Relaxed point defects in V5SiC2 (I4/mcm)

Each is one defect in a periodic cell, named by the atoms that it adds and removes. Nearby atoms may have rearranged, and its site needn't be the most stable one. Unless it was free, the lattice is the bulk crystal's, which may come from another functional.

Ru in place of one V atom (C20RuSi10V49), relaxed in r2SCAN:
80
Lattice="8.5505 2.8502 -5.2182 -2.8502 8.5505 -5.2182 -2.8502 8.5505 5.2182" pbc="T T T"
V 3.747 10.511 -9.045
V 4.808 13.357 -9.029
V 6.586 7.671 -6.618
V 4.809 9.445 -6.609
V 1.965 10.508 -6.616
V 3.746 12.295 -6.612
V 5.697 5.7 -5.213
C 2.022 6.535 -5.216
C -0.828 7.713 -5.218
C 4.865 7.72 -5.217
V -2.848 8.548 -5.215
V 2.85 8.556 -5.217
C 0.838 9.388 -5.222
C 3.684 10.57 -5.218
V 0.011 11.404 -5.219
C 2.02 12.241 -5.219
C 4.867 13.416 -5.217
V 2.853 14.255 -5.22
C 0.841 15.092 -5.226
C 3.689 16.268 -5.218
C 2.021 17.937 -5.218
V 4.808 3.744 -3.824
V 1.962 4.81 -3.822
V -1.951 6.593 -3.827
V 3.744 6.598 -3.823
V 0.893 7.657 -3.827
V 6.585 7.666 -3.839
V -0.884 9.434 -3.839
V 4.812 9.444 -3.828
V 1.951 10.514 -3.825
V 3.744 12.294 -3.828
V 0.903 13.367 -3.834
V -0.883 15.153 -3.836
V 1.96 16.209 -3.826
Ru -1.974 12.275 -3.738
Si 2.849 2.854 -2.604
Si 0.006 5.698 -2.605
Si 5.699 5.705 -2.609
Si -2.844 8.546 -2.608
Si 2.852 8.559 -2.613
Si 0.006 11.4 -2.601
Si -2.848 14.255 -2.603
Si 2.854 14.253 -2.609
Si 0.005 17.102 -2.61
V 3.752 4.808 -1.398
V 1.959 6.605 -1.402
V -0.889 7.66 -1.395
V 4.806 7.663 -1.393
V 0.898 9.443 -1.388
V -1.965 10.501 -1.378
V 3.748 10.511 -1.389
V -3.747 12.283 -1.378
V 1.96 12.3 -1.389
V -0.875 13.372 -1.373
V 4.811 13.36 -1.384
V 0.896 15.146 -1.386
V -1.951 16.21 -1.393
V 0.895 3.743 -1.349
C 0.837 1.987 -0.041
C -0.862 3.685 -0.038
C 2.046 4.897 -0.002
V 0.002 5.712 -0.001
C -2.014 6.536 -0.002
C 0.842 7.721 -0.001
V -2.847 8.547 0.002
V 2.858 8.556 -0.003
C -0.833 9.384 0
C 2.022 10.57 0.003
V 0.004 11.402 0
C -2.011 12.236 0.01
C 3.686 12.236 0.002
C 0.835 13.419 0.002
V -2.845 14.25 -0.002
V -0.885 7.652 1.396
V 0.897 9.446 1.393
V -1.952 10.509 1.39
V -3.738 12.296 1.391
Si -2.846 8.552 2.608
V -1.958 6.595 3.83
V -0.877 9.434 3.819

Ru in place of one Si atom (C20RuSi9V50), relaxed in r2SCAN:
80
Lattice="8.5505 2.8502 -5.2182 -2.8502 8.5505 -5.2182 -2.8502 8.5505 5.2182" pbc="T T T"
V 6.592 7.659 -6.606
V 4.79 9.439 -6.594
V 1.959 10.509 -6.606
V 3.739 12.311 -6.594
V 5.699 5.709 -5.222
C 2.012 6.53 -5.217
C -0.831 7.707 -5.231
C 4.865 7.716 -5.215
V 2.845 8.543 -5.214
C 0.838 9.381 -5.22
C 3.68 10.558 -5.209
V 0.008 11.402 -5.222
C 2.016 12.236 -5.215
C 4.857 13.421 -5.209
V 2.843 14.256 -5.214
C 0.83 15.089 -5.217
C 3.681 16.263 -5.22
C 2.006 17.932 -5.231
V 4.807 3.742 -3.833
V 1.957 4.807 -3.825
V 7.64 4.812 -3.843
V -1.94 6.589 -3.843
V 3.743 6.593 -3.825
V 0.894 7.658 -3.833
V 6.588 7.656 -3.825
V 4.801 9.441 -3.824
V -0.889 9.461 -3.843
V 1.956 10.513 -3.825
V -1.958 12.294 -3.833
V 3.741 12.3 -3.824
V 0.893 13.358 -3.825
V -0.893 15.144 -3.825
V 1.958 16.207 -3.833
V 0.889 19.041 -3.843
Si 2.856 2.852 -2.609
Si 0 5.702 -2.609
Si 5.701 5.699 -2.609
Si 2.845 8.548 -2.609
Ru -2.85 8.55 -2.607
Si -0.002 11.4 -2.609
Si -2.848 14.245 -2.609
Si 2.848 14.256 -2.609
Si 0.002 17.101 -2.609
V 0.896 3.746 -1.395
V 3.741 4.812 -1.388
V 1.959 6.588 -1.388
V -0.889 7.64 -1.376
V 4.804 7.654 -1.395
V 0.891 9.442 -1.387
V -1.94 10.512 -1.376
V 3.738 10.505 -1.395
V -3.742 12.292 -1.387
V 1.954 12.297 -1.395
V -0.888 13.359 -1.388
V 4.805 13.363 -1.395
V 0.888 15.142 -1.388
V -1.954 16.205 -1.395
C 0.844 2.019 -0.013
C -0.831 3.688 -0.001
C 2.021 4.863 0.001
V 0.007 5.695 0.004
C -2.007 6.53 0.01
C 0.835 7.715 0.003
V 2.842 8.549 -0.003
C -0.83 9.393 0.01
C 2.012 10.57 -0.001
V 0.006 11.408 0.004
C -2.015 12.235 0.003
C 3.681 12.244 -0.013
C 0.838 13.421 0.001
V -2.849 14.242 -0.003
V -2.85 8.55 0.067
V -0.891 7.651 1.394
V 0.894 9.438 1.393
V -1.951 10.51 1.394
V -3.737 12.295 1.393
Si -2.85 8.55 2.609
V -1.954 6.589 3.823
V -0.888 9.446 3.823
V -2.85 8.55 5.151

Ru in place of one C atom (C19RuSi10V50), relaxed in r2SCAN:
80
Lattice="8.5505 2.8502 -5.2182 -2.8502 8.5505 -5.2182 -2.8502 8.5505 5.2182" pbc="T T T"
V 3.749 10.52 -9.062
V 6.576 7.688 -6.613
V 4.816 9.473 -6.594
V 1.968 10.52 -6.611
V 3.764 12.301 -6.623
V 5.675 5.698 -5.223
C 2.032 6.53 -5.236
C -0.824 7.69 -5.232
C 4.858 7.725 -5.217
V 2.86 8.555 -5.213
C 0.86 9.352 -5.217
C 3.685 10.584 -5.206
V 0.037 11.28 -5.24
C 2.065 12.211 -5.244
C 4.891 13.427 -5.231
V 2.905 14.266 -5.23
C 0.797 15.047 -5.211
C 3.7 16.276 -5.225
C 2.024 17.924 -5.227
V 2.855 19.91 -5.234
Ru -0.785 13.471 -4.664
V 4.788 3.75 -3.838
V 7.544 4.693 -3.842
V 1.954 4.81 -3.846
V -1.947 6.583 -3.836
V 3.738 6.597 -3.829
V 0.904 7.638 -3.834
V 6.554 7.671 -3.817
V -0.871 9.397 -3.826
V 4.793 9.454 -3.82
V 1.974 10.501 -3.823
V -2.251 11.994 -3.766
V 3.79 12.306 -3.825
V 1.226 13.324 -3.753
V -0.931 15.478 -3.753
V 1.962 16.209 -3.829
Si -0.018 11.429 -2.681
Si -2.822 14.231 -2.679
Si 2.841 2.872 -2.588
Si 0.015 5.697 -2.591
Si 5.687 5.701 -2.612
Si -2.846 8.538 -2.619
Si 2.85 8.549 -2.61
Si 2.95 14.299 -2.571
Si 0.052 17.193 -2.569
V 0.826 3.674 -1.395
V 3.792 4.8 -1.385
V 1.946 6.65 -1.391
V 4.803 7.648 -1.4
V -0.903 7.679 -1.412
V 0.897 9.477 -1.409
V -1.939 10.493 -1.405
V 3.746 10.501 -1.406
V -3.748 12.297 -1.406
V 1.959 12.306 -1.403
V 4.82 13.336 -1.38
V -0.878 13.372 -1.444
V 0.912 15.164 -1.409
V -1.94 16.209 -1.398
C 0.84 1.933 -0.012
C -0.906 3.686 -0.006
V -0.12 5.745 -0.024
C -2.05 6.566 0.008
C 0.804 7.773 -0.032
V -2.846 8.569 0.002
V 2.862 8.604 -0.015
C -0.815 9.397 -0.002
C 2.018 10.591 -0.011
V 0.005 11.415 -0.021
C -2.001 12.24 -0.033
C 3.654 12.202 -0.044
C 0.825 13.427 -0.021
V -2.834 14.248 -0.024
V -0.897 7.673 1.393
V 0.903 9.497 1.388
V -1.942 10.509 1.388
V -3.71 12.306 1.377
Si -2.842 8.546 2.607
V -1.946 6.579 3.811
V -0.881 9.408 3.805
